Relaxed structures: P3121 IrGe4(10-10) on Pm-3n Nb3Te(111)

2 cells of IrGe4(10-10) on 2 of Nb3Te(111), with [0001] along [10-1]; the film is strained by +3.7% and −4.5% in the plane and +0.4% along its normal. The learned potential PET-MAD placed the film on the substrate, for up to three pairs of terminations. DFT then relaxed up to 6 Å on each side of the interface, with the rest of the substrate held and the rest of the film rigid, and the same atoms of each slab alone.

The interface (72 Ge, 18 Ir, 48 Nb and 16 Te atoms), relaxed in r2SCAN+rVV10:
154
Lattice="7.4296 0 0 0 12.8685 0 0 0 43.2" pbc="T T F"
Te 7.429 4.287 7.595
Te 3.714 10.721 7.595
Nb 1.694 0.08 8.508
Nb 6.518 1.431 8.509
Nb 2.938 4.935 8.507
Nb 5.408 6.515 8.508
Nb 2.803 7.866 8.509
Nb 6.653 11.37 8.507
Te 3.716 2.148 8.979
Te 0.001 8.582 8.979
Nb 0.879 2.606 9.892
Nb 5.533 4.378 9.89
Nb 1.025 5.892 9.887
Nb 4.593 9.04 9.892
Nb 1.818 10.812 9.89
Nb 4.74 12.326 9.887
Te 0.001 0.001 10.788
Te 3.715 6.435 10.788
Nb 2.788 0.557 11.352
Nb 5.558 2.137 11.352
Nb 2.803 3.744 11.353
Nb 6.503 6.991 11.352
Nb 1.843 8.571 11.352
Nb 6.518 10.178 11.353
Te 0 4.291 12.138
Te 3.715 10.725 12.138
Nb 5.556 0.005 12.91
Nb 0.94 1.623 12.91
Nb 4.649 4.81 12.912
Nb 1.841 6.439 12.91
Nb 4.655 8.057 12.91
Nb 0.935 11.244 12.912
Te 3.715 2.145 13.659
Te 0 8.579 13.659
Nb 6.492 2.669 14.4
Nb 1.848 4.283 14.403
Nb 6.491 5.923 14.418
Nb 2.784 9.148 14.429
Nb 5.566 10.737 14.43
Nb 2.789 12.321 14.443
Te 0.025 0 15.196
Te 3.7 6.447 15.162
Nb 4.682 0.511 15.918
Nb 1.861 2.117 15.943
Nb 4.631 3.778 15.92
Nb 0.962 6.993 15.946
Nb 5.551 8.593 15.929
Nb 0.935 10.219 15.974
Te 7.411 4.294 16.637
Te 3.763 10.751 16.789
Nb 6.548 1.658 17.441
Nb 2.728 4.838 17.386
Nb 5.571 6.401 17.406
Nb 2.861 8.099 17.458
Nb 6.486 11.342 17.529
Nb 1.865 12.785 17.525
Te 3.712 2.001 18.119
Te 7.379 8.623 18.114
Nb 5.361 4.124 18.824
Nb 1.036 2.78 18.881
Nb 0.847 6.035 18.858
Nb 1.907 10.562 19.061
Nb 4.822 9.201 19.244
Ge 3.763 6.48 19.289
Nb 4.697 12.448 19.298
Ge 7.429 0.136 19.409
Ge 2.719 4.397 20.131
Ge 2.342 8.342 20.323
Ir 5.934 6.549 20.382
Ge 6.819 10.626 20.372
Ge 2.285 0.011 20.508
Ir 6.174 1.89 20.517
Ge 7.167 4.268 20.641
Ge 3.785 10.827 21.357
Ge 4.577 3.508 21.536
Ge 0.669 6.867 21.516
Ge 4.562 8.293 21.764
Ir 1.321 10.932 22.041
Ge 2.627 2.065 22.086
Ge 5.103 0.226 22.186
Ir 1.428 4.398 22.385
Ge 0.026 2.073 22.63
Ge 5.137 5.79 22.59
Ge 0.381 8.878 23.083
Ge 6.73 11.572 23.508
Ge 1.632 0.011 23.61
Ge 6.927 4.692 23.764
Ge 1.79 6.455 23.792
Ir 3.941 7.522 24.031
Ir 3.777 1.13 24.125
Ge 2.653 9.721 24.14
Ge 2.682 3.409 24.418
Ge 5.978 2.134 24.781
Ge 6.048 8.61 24.809
Ge 4.082 11.707 25.11
Ge 4.157 5.288 25.188
Ge 0.1 0.245 25.685
Ge 0.1 6.68 25.685
Ir 6.311 4.452 26.032
Ir 6.311 10.887 26.032
Ge 1.009 3.173 26.338
Ge 1.009 9.607 26.338
Ge 3.51 1.433 26.55
Ge 3.51 7.867 26.55
Ge 2.604 5.219 27.319
Ge 2.604 11.654 27.319
Ir 1.364 1.057 27.742
Ge 5.076 3.037 27.737
Ge 5.057 5.985 27.741
Ir 1.364 7.492 27.742
Ge 5.076 9.471 27.737
Ge 5.057 12.419 27.741
Ge 0.132 5.221 28.146
Ge 0.132 11.655 28.146
Ge 6.642 1.435 28.926
Ge 6.642 7.869 28.926
Ge 1.698 3.196 29.134
Ge 1.698 9.63 29.134
Ir 3.834 4.453 29.446
Ir 3.834 10.887 29.446
Ge 2.617 0.252 29.797
Ge 2.617 6.686 29.797
Ge 6.017 5.351 30.329
Ge 6.017 11.785 30.329
Ge 4.162 2.168 30.563
Ge 4.162 8.602 30.563
Ge 0.105 3.442 31.138
Ge 0.105 9.876 31.138
Ir 6.305 1.229 31.416
Ir 6.305 7.664 31.416
Ge 1.02 6.431 31.786
Ge 1.02 12.865 31.786
Ge 3.458 4.625 31.912
Ge 3.458 11.059 31.912
Ge 2.548 2.022 32.626
Ge 2.548 8.456 32.626
Ge 5.009 6.233 33.001
Ge 5.009 12.667 33.001
Ge 5.201 2.716 33.243
Ir 1.368 4.255 33.206
Ge 5.201 9.151 33.243
Ir 1.368 10.689 33.206
Ge 0.139 1.944 33.742
Ge 0.139 8.378 33.742
Ge 6.567 4.675 34.233
Ge 6.567 11.109 34.233
Ge 1.756 6.377 34.542
Ge 1.756 12.811 34.542
Ir 3.8 1.224 34.623
Ir 3.8 7.658 34.623
Ge 3.099 3.555 35.031
Ge 3.099 9.989 35.031
Ge 4.654 5.563 35.651
Ge 4.654 11.998 35.651

The strained slab of P3121 IrGe4(10-10) alone (72 Ge and 18 Ir atoms), relaxed in r2SCAN+rVV10:
90
Lattice="7.4296 0 0 0 12.8685 0 0 0 30.24" pbc="T T F"
Ge 5.47 5.709 7.206
Ge 5.47 12.143 7.206
Ge 7.103 3.681 7.851
Ge 7.103 10.115 7.852
Ir 6.404 1.337 8.222
Ir 6.404 7.771 8.222
Ge 0.987 0.04 8.308
Ge 0.987 6.474 8.308
Ge 3.657 4.691 8.65
Ge 3.657 11.125 8.65
Ge 2.617 2.017 9.105
Ge 2.618 8.451 9.105
Ir 1.385 4.367 9.638
Ir 1.385 10.801 9.638
Ge 5.004 2.811 9.657
Ge 5.004 9.245 9.657
Ge 5.175 6.359 9.859
Ge 5.175 12.793 9.859
Ge 0.213 2.125 10.234
Ge 0.213 8.559 10.234
Ge 6.705 4.751 10.941
Ge 6.705 11.185 10.941
Ge 1.725 0.098 11.078
Ge 1.725 6.532 11.078
Ir 3.868 1.33 11.446
Ir 3.868 7.764 11.446
Ge 2.643 3.539 11.72
Ge 2.643 9.973 11.72
Ge 6.044 2.248 12.305
Ge 6.044 8.682 12.305
Ge 4.162 5.43 12.522
Ge 4.162 11.864 12.522
Ge 0.136 0.342 13.071
Ge 0.136 6.776 13.071
Ir 6.346 4.549 13.419
Ir 6.346 10.983 13.419
Ge 1.045 3.269 13.725
Ge 1.045 9.704 13.725
Ge 3.545 1.529 13.937
Ge 3.545 7.963 13.937
Ge 2.64 5.316 14.706
Ge 2.64 11.75 14.706
Ir 1.399 1.153 15.129
Ge 5.112 3.133 15.123
Ge 5.092 6.081 15.128
Ir 1.399 7.588 15.129
Ge 5.112 9.567 15.123
Ge 5.092 12.515 15.128
Ge 0.168 5.317 15.533
Ge 0.168 11.751 15.533
Ge 6.678 1.531 16.312
Ge 6.678 7.965 16.312
Ge 1.734 3.292 16.52
Ge 1.734 9.726 16.52
Ir 3.869 4.549 16.832
Ir 3.869 10.983 16.832
Ge 2.653 0.348 17.183
Ge 2.653 6.782 17.183
Ge 6.053 5.447 17.715
Ge 6.053 11.881 17.715
Ge 4.197 2.264 17.949
Ge 4.197 8.698 17.949
Ge 0.141 3.538 18.524
Ge 0.141 9.972 18.524
Ir 6.34 1.325 18.802
Ir 6.34 7.76 18.802
Ge 1.056 0.093 19.173
Ge 1.056 6.527 19.173
Ge 3.494 4.721 19.299
Ge 3.494 11.155 19.299
Ge 2.584 2.118 20.012
Ge 2.584 8.552 20.012
Ge 5.044 6.329 20.387
Ge 5.044 12.763 20.387
Ge 5.237 2.813 20.63
Ir 1.404 4.351 20.593
Ge 5.237 9.247 20.63
Ir 1.404 10.785 20.593
Ge 0.175 2.04 21.129
Ge 0.175 8.474 21.129
Ge 6.602 4.771 21.62
Ge 6.602 11.205 21.62
Ge 1.791 0.039 21.929
Ge 1.791 6.473 21.929
Ir 3.836 1.32 22.01
Ir 3.836 7.754 22.01
Ge 3.134 3.651 22.418
Ge 3.134 10.085 22.418
Ge 4.69 5.659 23.037
Ge 4.69 12.094 23.037

The interface (72 Ge, 18 Ir, 48 Nb and 16 Te atoms), relaxed in r2SCAN+rVV10:
154
Lattice="7.4296 0 0 0 12.8685 0 0 0 40.96" pbc="T T F"
Te 7.429 4.287 6.519
Te 3.714 10.721 6.519
Nb 1.694 0.08 7.432
Nb 6.518 1.431 7.434
Nb 2.938 4.935 7.431
Nb 5.408 6.515 7.432
Nb 2.803 7.866 7.434
Nb 6.653 11.37 7.431
Te 3.716 2.148 7.904
Te 0.001 8.582 7.904
Nb 0.879 2.606 8.817
Nb 5.533 4.378 8.815
Nb 1.025 5.892 8.812
Nb 4.593 9.04 8.817
Nb 1.818 10.812 8.815
Nb 4.74 12.326 8.812
Te 0.001 0.001 9.713
Te 3.715 6.435 9.713
Nb 2.788 0.557 10.276
Nb 5.558 2.137 10.277
Nb 2.803 3.744 10.278
Nb 6.503 6.991 10.276
Nb 1.843 8.571 10.277
Nb 6.518 10.178 10.278
Te 0 4.291 11.063
Te 3.715 10.725 11.063
Nb 5.556 0.005 11.835
Nb 0.94 1.623 11.835
Nb 4.649 4.81 11.836
Nb 1.841 6.439 11.835
Nb 4.655 8.057 11.835
Nb 0.935 11.244 11.836
Te 3.715 2.145 12.583
Te 0 8.579 12.583
Nb 6.503 2.682 13.333
Nb 1.863 4.294 13.348
Nb 2.777 9.115 13.331
Nb 5.556 10.721 13.34
Nb 6.499 5.896 13.363
Nb 2.779 12.332 13.352
Te 3.717 6.436 14.143
Te 7.427 12.858 14.089
Nb 1.862 2.128 14.836
Nb 0.972 6.952 14.846
Nb 5.542 8.558 14.847
Nb 4.682 0.5 14.85
Nb 4.674 3.774 14.868
Nb 0.912 10.193 14.858
Te 0.022 4.304 15.629
Te 3.688 10.728 15.626
Nb 6.62 1.617 16.346
Nb 1.818 12.814 16.343
Nb 5.553 6.334 16.435
Nb 2.823 8.089 16.428
Nb 6.452 11.304 16.373
Nb 2.83 4.838 16.476
Te 3.791 2.041 17.004
Te 7.329 8.51 17.013
Nb 1.143 2.733 17.825
Nb 1.674 10.542 17.839
Nb 0.956 6.046 17.896
Nb 4.742 9.301 17.93
Nb 5.469 4.096 17.986
Nb 4.631 12.343 18.05
Ge 3.794 6.63 18.419
Ge 6.63 1.375 18.996
Ge 6.851 11.322 19.037
Ge 1.984 12.863 18.988
Ge 2.868 4.221 19.368
Ge 0.015 4.487 19.706
Ir 2.117 8.451 19.764
Ge 3.423 10.595 19.865
Ge 0.017 7.202 20.029
Ir 1.37 1.887 20.35
Ge 5.092 8.372 20.449
Ge 4.793 2.005 20.521
Ge 5.195 4.473 20.916
Ir 3.569 6.26 20.891
Ir 3.544 12.808 20.983
Ge 0.634 9.96 21.17
Ge 5.695 11.641 21.358
Ge 0.591 3.631 21.895
Ge 7.255 0.75 22.066
Ge 2.308 7.94 22.309
Ge 7.147 7.18 22.457
Ir 5.959 9.44 22.62
Ge 2.17 11.403 22.614
Ge 2.303 1.411 22.712
Ge 2.332 5.071 22.745
Ir 5.87 2.893 22.771
Ge 4.686 7.094 23.046
Ge 4.758 0.654 23.214
Ge 3.751 9.744 23.778
Ge 3.696 3.308 23.856
Ge 6.233 5.084 24.062
Ge 6.286 11.522 24.106
Ir 0.986 6.355 24.39
Ir 0.986 12.79 24.39
Ge 7.2 2.155 24.741
Ge 7.2 8.589 24.741
Ge 3.134 0.821 25.302
Ge 3.134 7.256 25.302
Ge 1.328 4.046 25.455
Ge 1.328 10.48 25.455
Ge 4.683 5.365 26.027
Ge 4.683 11.8 26.027
Ir 3.464 3.138 26.375
Ir 3.464 9.572 26.375
Ge 5.592 1.859 26.68
Ge 5.592 8.293 26.68
Ge 0.662 0.118 26.893
Ge 0.662 6.553 26.893
Ge 7.187 3.905 27.662
Ge 7.187 10.339 27.662
Ge 2.229 1.722 28.079
Ge 2.209 4.67 28.084
Ir 5.946 6.177 28.084
Ge 2.229 8.156 28.079
Ge 2.209 11.105 28.084
Ir 5.946 12.611 28.084
Ge 4.714 3.906 28.488
Ge 4.714 10.341 28.488
Ge 3.775 0.085 29.242
Ge 3.775 6.519 29.242
Ge 6.263 1.879 29.48
Ge 6.263 8.314 29.48
Ir 0.981 3.152 29.747
Ir 0.981 9.586 29.747
Ge 7.184 5.457 30.198
Ge 7.184 11.891 30.198
Ge 3.13 4.004 30.73
Ge 3.13 10.438 30.73
Ge 1.331 0.885 30.928
Ge 1.331 7.319 30.928
Ge 4.584 2.048 31.417
Ge 4.584 8.483 31.417
Ir 3.47 6.295 31.7
Ir 3.47 12.729 31.7
Ge 0.391 3.526 32.161
Ge 0.391 9.96 32.161
Ge 5.624 5.151 32.344
Ge 5.624 11.586 32.344
Ge 7.261 0.875 33.049
Ge 7.261 7.31 33.049
Ir 5.787 2.831 33.323
Ge 2.199 4.822 33.333
Ir 5.787 9.265 33.323
Ge 2.199 11.256 33.333
Ge 2.22 0.891 33.789
Ge 2.22 7.325 33.789
Ge 4.894 0.522 34.153
Ge 4.894 6.956 34.153
Ge 3.692 3.176 34.482
Ge 3.692 9.61 34.482

The strained slab of P3121 IrGe4(10-10) alone (72 Ge and 18 Ir atoms), relaxed in r2SCAN+rVV10:
90
Lattice="7.4296 0 0 0 12.8685 0 0 0 28.8" pbc="T T F"
Ge 6.645 1.524 6.552
Ge 6.645 7.958 6.552
Ir 0.986 3.209 6.949
Ir 0.986 9.643 6.949
Ge 7.326 5.427 7.005
Ge 7.326 11.862 7.005
Ge 1.758 0.939 7.469
Ge 1.757 7.373 7.47
Ge 3.12 4.17 7.575
Ge 3.119 10.604 7.575
Ge 4.771 2.103 8.23
Ge 4.771 8.537 8.23
Ir 3.518 6.34 8.782
Ir 3.518 12.774 8.782
Ge 5.585 4.961 8.862
Ge 5.585 11.396 8.862
Ge 0.727 3.292 9.315
Ge 0.727 9.726 9.315
Ge 7.217 0.625 9.919
Ge 7.218 7.059 9.919
Ge 2.245 1.374 10.373
Ir 5.977 2.946 10.416
Ge 2.29 4.907 10.422
Ge 2.245 7.808 10.374
Ir 5.977 9.38 10.416
Ge 2.29 11.342 10.423
Ge 4.786 0.683 10.813
Ge 4.787 7.118 10.813
Ge 3.838 3.296 11.603
Ge 3.838 9.73 11.603
Ge 6.307 5.062 11.792
Ge 6.307 11.496 11.792
Ir 1.024 6.307 12.117
Ir 1.024 12.742 12.117
Ge 7.238 2.107 12.468
Ge 7.238 8.541 12.468
Ge 3.172 0.773 13.029
Ge 3.172 7.208 13.029
Ge 1.366 3.998 13.182
Ge 1.366 10.432 13.182
Ge 4.721 5.317 13.754
Ge 4.721 11.752 13.754
Ir 3.502 3.09 14.102
Ir 3.502 9.524 14.102
Ge 5.63 1.811 14.407
Ge 5.63 8.245 14.407
Ge 0.7 0.07 14.62
Ge 0.7 6.505 14.62
Ge 7.225 3.857 15.389
Ge 7.225 10.291 15.389
Ge 2.267 1.674 15.806
Ge 2.247 4.622 15.811
Ir 5.984 6.129 15.812
Ge 2.267 8.108 15.806
Ge 2.247 11.057 15.811
Ir 5.984 12.563 15.812
Ge 4.753 3.858 16.216
Ge 4.753 10.293 16.216
Ge 3.813 0.037 16.969
Ge 3.813 6.471 16.969
Ge 6.301 1.832 17.207
Ge 6.301 8.266 17.207
Ir 1.019 3.104 17.474
Ir 1.019 9.538 17.474
Ge 7.222 5.409 17.925
Ge 7.222 11.843 17.925
Ge 3.168 3.956 18.457
Ge 3.168 10.39 18.457
Ge 1.369 0.837 18.656
Ge 1.369 7.271 18.656
Ge 4.622 2.001 19.144
Ge 4.622 8.435 19.144
Ir 3.508 6.247 19.427
Ir 3.508 12.681 19.427
Ge 0.429 3.478 19.888
Ge 0.429 9.913 19.888
Ge 5.662 5.103 20.071
Ge 5.662 11.538 20.071
Ge 7.299 0.827 20.776
Ge 7.299 7.262 20.776
Ir 5.825 2.783 21.05
Ir 5.825 9.217 21.05
Ge 2.237 4.774 21.06
Ge 2.237 11.208 21.06
Ge 2.258 0.843 21.517
Ge 2.258 7.277 21.517
Ge 4.932 0.474 21.88
Ge 4.932 6.908 21.88
Ge 3.73 3.128 22.209
Ge 3.73 9.562 22.209

The interface (72 Ge, 18 Ir, 48 Nb and 16 Te atoms), relaxed in r2SCAN+rVV10:
154
Lattice="7.4296 0 0 0 12.8685 0 0 0 43.2" pbc="T T F"
Te 7.429 4.287 7.599
Te 3.714 10.721 7.599
Nb 1.694 0.08 8.511
Nb 6.518 1.431 8.513
Nb 2.938 4.935 8.51
Nb 5.408 6.515 8.511
Nb 2.803 7.866 8.513
Nb 6.653 11.37 8.51
Te 3.716 2.148 8.983
Te 0.001 8.582 8.983
Nb 0.879 2.606 9.896
Nb 5.533 4.378 9.894
Nb 1.025 5.892 9.891
Nb 4.593 9.04 9.896
Nb 1.818 10.812 9.894
Nb 4.74 12.326 9.891
Te 0.001 0.001 10.792
Te 3.715 6.435 10.792
Nb 2.788 0.557 11.355
Nb 5.558 2.137 11.356
Nb 2.803 3.744 11.357
Nb 6.503 6.991 11.355
Nb 1.843 8.571 11.356
Nb 6.518 10.178 11.357
Te 0 4.291 12.142
Te 3.715 10.725 12.142
Nb 5.556 0.005 12.914
Nb 0.94 1.623 12.914
Nb 4.649 4.81 12.915
Nb 1.841 6.439 12.914
Nb 4.655 8.057 12.914
Nb 0.935 11.244 12.915
Te 3.715 2.145 13.662
Te 0 8.579 13.662
Nb 6.488 2.654 14.396
Nb 1.87 4.267 14.403
Nb 6.501 5.908 14.405
Nb 2.774 9.151 14.42
Nb 5.561 10.745 14.422
Nb 2.762 12.336 14.459
Te 3.721 6.446 15.152
Te 7.424 12.859 15.258
Nb 4.626 3.763 15.894
Nb 0.989 6.972 15.9
Nb 5.588 8.614 15.923
Nb 4.624 0.537 15.969
Nb 1.851 2.087 15.977
Nb 0.903 10.216 15.999
Te 0.063 4.268 16.597
Te 3.723 10.785 16.724
Nb 5.663 6.394 17.3
Nb 6.458 1.706 17.447
Nb 2.812 4.861 17.431
Nb 2.887 8.069 17.385
Nb 6.448 11.347 17.697
Nb 1.823 12.822 17.658
Te 0.085 8.441 18.142
Te 3.681 2.132 18.232
Nb 5.565 4.184 18.706
Nb 1.034 2.741 18.927
Nb 0.94 5.828 18.934
Nb 4.796 9.202 18.858
Nb 1.892 10.454 19
Ge 4.006 6.578 19.371
Nb 4.484 12.425 19.396
Ge 7.246 0.389 19.527
Ge 6.583 10.588 20.389
Ge 7.085 4.104 20.748
Ge 1.962 12.633 20.823
Ir 5.706 1.928 20.859
Ge 2.141 3.808 21.113
Ge 4.529 4.349 21.092
Ge 3.778 10.291 21.102
Ir 5.352 8.246 21.199
Ge 1.629 6.66 21.306
Ge 1.256 9.267 21.259
Ge 3.449 1.598 22.024
Ge 5.724 12.562 22.106
Ge 5.732 6.058 22.455
Ge 3.481 7.65 22.517
Ir 0.485 11.34 22.658
Ir 0.528 4.992 22.87
Ge 6.758 2.674 23.034
Ge 6.632 9.173 23.073
Ge 2.703 10.443 23.472
Ge 0.869 0.758 23.718
Ge 2.529 4.009 23.903
Ge 0.758 7.327 23.899
Ge 4.249 12.325 24.266
Ge 4.182 5.831 24.42
Ir 3.015 1.664 24.641
Ir 2.95 8.168 24.809
Ge 5.157 2.952 25.001
Ge 5.089 9.435 25.112
Ge 0.166 11.167 25.182
Ge 0.174 4.757 25.31
Ge 6.686 0.958 26.024
Ge 6.686 7.392 26.024
Ge 1.708 0.192 26.446
Ge 1.728 3.14 26.442
Ir 5.445 5.12 26.447
Ge 1.708 6.627 26.446
Ge 1.728 9.575 26.442
Ir 5.445 11.554 26.447
Ge 4.213 0.956 26.851
Ge 4.213 7.391 26.851
Ge 3.294 4.743 27.631
Ge 3.294 11.177 27.631
Ge 5.78 2.981 27.839
Ge 5.78 9.415 27.839
Ir 0.485 1.724 28.151
Ir 0.485 8.159 28.151
Ge 6.699 5.925 28.502
Ge 6.699 12.36 28.502
Ge 2.633 0.824 29.062
Ge 2.633 7.258 29.062
Ge 0.827 4.034 29.216
Ge 0.827 10.468 29.216
Ge 4.181 2.715 29.787
Ge 4.181 9.149 29.787
Ir 2.962 4.942 30.135
Ir 2.962 11.376 30.135
Ge 5.091 6.221 30.441
Ge 5.091 12.655 30.441
Ge 0.161 1.556 30.642
Ge 0.161 7.991 30.642
Ge 6.62 4.158 31.376
Ge 6.62 10.592 31.376
Ir 5.448 1.897 31.828
Ge 1.756 3.404 31.838
Ge 1.701 6.367 31.786
Ir 5.448 8.331 31.828
Ge 1.756 9.838 31.838
Ge 1.701 12.802 31.786
Ge 4.186 4.211 32.348
Ge 4.186 10.645 32.348
Ge 3.272 1.541 32.904
Ge 3.272 7.975 32.904
Ge 5.833 6.25 33.311
Ge 5.833 12.685 33.311
Ir 0.487 4.902 33.395
Ir 0.487 11.336 33.395
Ge 6.737 2.686 33.976
Ge 6.737 9.12 33.976
Ge 0.913 0.662 34.595
Ge 0.913 7.096 34.595
Ge 2.252 3.885 34.733
Ge 2.252 10.319 34.733
Ge 4.082 5.796 35.187
Ge 4.082 12.23 35.187
Ir 3.039 1.618 35.266
Ir 3.039 8.052 35.266
Ge 4.848 3.21 35.635
Ge 4.848 9.644 35.635

The strained slab of P3121 IrGe4(10-10) alone (72 Ge and 18 Ir atoms), relaxed in r2SCAN+rVV10:
90
Lattice="7.4296 0 0 0 12.8685 0 0 0 28.8" pbc="T T F"
Ge 0.305 8.081 6.612
Ge 6.528 4.278 6.95
Ge 6.456 10.706 6.941
Ge 0.503 1.748 7.109
Ge 1.8 3.993 7.414
Ge 1.694 10.208 7.44
Ir 5.618 8.421 7.829
Ir 5.65 2.003 7.859
Ge 1.736 6.574 7.925
Ge 1.941 12.808 7.862
Ge 4.204 3.973 8.112
Ge 4.13 10.357 8.076
Ge 5.802 6.086 8.795
Ge 5.816 12.517 8.801
Ge 3.672 1.256 9.037
Ge 3.65 7.651 9.03
Ir 0.512 4.967 9.43
Ir 0.534 11.386 9.404
Ge 6.833 9.218 9.708
Ge 6.834 2.807 9.777
Ge 2.662 3.983 10.242
Ge 2.682 10.409 10.231
Ge 0.868 0.847 10.37
Ge 0.835 7.29 10.445
Ge 4.213 5.834 10.974
Ge 4.233 12.263 10.969
Ir 3.005 1.702 11.381
Ir 3.001 8.139 11.391
Ge 5.151 2.968 11.696
Ge 5.166 9.402 11.68
Ge 0.209 4.758 11.905
Ge 0.207 11.198 11.887
Ge 6.707 0.949 12.651
Ge 6.707 7.384 12.651
Ge 1.73 0.184 13.073
Ge 1.749 3.132 13.068
Ir 5.467 5.111 13.074
Ge 1.73 6.618 13.073
Ge 1.749 9.566 13.068
Ir 5.467 11.546 13.074
Ge 4.235 0.948 13.478
Ge 4.235 7.382 13.478
Ge 3.315 4.734 14.257
Ge 3.315 11.168 14.257
Ge 5.801 2.973 14.466
Ge 5.801 9.407 14.466
Ir 0.507 1.716 14.777
Ir 0.507 8.15 14.777
Ge 6.72 5.917 15.129
Ge 6.72 12.351 15.129
Ge 2.655 0.816 15.689
Ge 2.655 7.25 15.689
Ge 0.849 4.026 15.843
Ge 0.849 10.46 15.843
Ge 4.203 2.706 16.414
Ge 4.203 9.14 16.414
Ir 2.984 4.934 16.762
Ir 2.984 11.368 16.762
Ge 5.112 6.213 17.068
Ge 5.112 12.647 17.068
Ge 0.182 1.548 17.269
Ge 0.182 7.982 17.269
Ge 6.642 4.15 18.003
Ge 6.642 10.584 18.003
Ge 1.723 6.359 18.413
Ge 1.723 12.793 18.413
Ir 5.47 1.889 18.455
Ge 1.778 3.395 18.465
Ir 5.47 8.323 18.455
Ge 1.778 9.83 18.465
Ge 4.208 4.203 18.975
Ge 4.208 10.637 18.975
Ge 3.294 1.532 19.531
Ge 3.294 7.967 19.531
Ge 5.855 6.242 19.938
Ge 5.855 12.676 19.938
Ir 0.509 4.894 20.022
Ir 0.509 11.328 20.022
Ge 6.759 2.678 20.603
Ge 6.759 9.112 20.603
Ge 0.935 0.654 21.222
Ge 0.935 7.088 21.222
Ge 2.273 3.876 21.36
Ge 2.273 10.311 21.36
Ge 4.104 5.788 21.814
Ge 4.104 12.222 21.814
Ir 3.061 1.61 21.893
Ir 3.061 8.044 21.893
Ge 4.87 3.201 22.262
Ge 4.87 9.636 22.262
